Relaxed point defects in Hf3Si2 (P4/mbm)

Each is one defect in a periodic cell, named by the atoms that it adds and removes. Nearby atoms may have rearranged, and its site needn't be the most stable one. Unless it was free, the lattice is the bulk crystal's, which may come from another functional.

Ge in place of one Si atom (GeHf36Si23), relaxed in r2SCAN:
60
Lattice="7.0014 7.0014 0 -7.0014 7.0014 0 0 0 10.9753" pbc="T T T"
Si 0.872 2.638 0.001
Hf -3.497 3.506 0.001
Si -0.861 4.371 0.001
Si -4.364 6.136 0.002
Ge 2.623 6.121 0.002
Hf -6.995 7.003 0.001
Hf -0.014 7.01 0.002
Si -2.633 7.867 0.001
Si 4.393 7.892 0.001
Si 0.873 9.636 0.002
Hf -3.49 10.486 0.002
Si -0.864 11.373 0.002
Hf -1.207 2.292 1.836
Hf 1.203 4.702 1.85
Hf -2.283 5.79 1.831
Hf 4.732 5.794 1.839
Hf -4.71 8.217 1.831
Hf 2.295 8.23 1.839
Hf -1.208 9.292 1.83
Hf 1.216 11.717 1.831
Si 0.871 2.633 3.666
Hf -3.497 3.504 3.665
Si -0.866 4.369 3.666
Si -4.363 6.137 3.659
Si 2.639 6.137 3.658
Hf -6.996 7.003 3.665
Hf 0.004 7.003 3.658
Si -2.63 7.87 3.658
Si 4.372 7.871 3.662
Si 0.869 9.639 3.663
Hf -3.497 10.504 3.658
Si -0.861 11.37 3.663
Hf -1.209 2.29 5.489
Hf 1.219 4.718 5.489
Hf -2.286 5.794 5.489
Hf 4.717 5.791 5.489
Hf -4.706 8.215 5.489
Hf 2.292 8.216 5.489
Hf -1.211 9.289 5.489
Hf 1.218 11.718 5.489
Si 0.871 2.633 7.313
Hf -3.497 3.504 7.313
Si -0.866 4.37 7.313
Si -4.363 6.138 7.319
Si 2.639 6.137 7.32
Hf -6.996 7.003 7.313
Hf 0.004 7.004 7.32
Si -2.63 7.87 7.32
Si 4.372 7.871 7.317
Si 0.869 9.639 7.315
Hf -3.496 10.504 7.321
Si -0.861 11.37 7.315
Hf -1.207 2.292 9.142
Hf 1.204 4.702 9.129
Hf -2.284 5.79 9.147
Hf 4.732 5.794 9.139
Hf -4.71 8.217 9.148
Hf 2.295 8.23 9.139
Hf -1.208 9.292 9.148
Hf 1.216 11.717 9.148
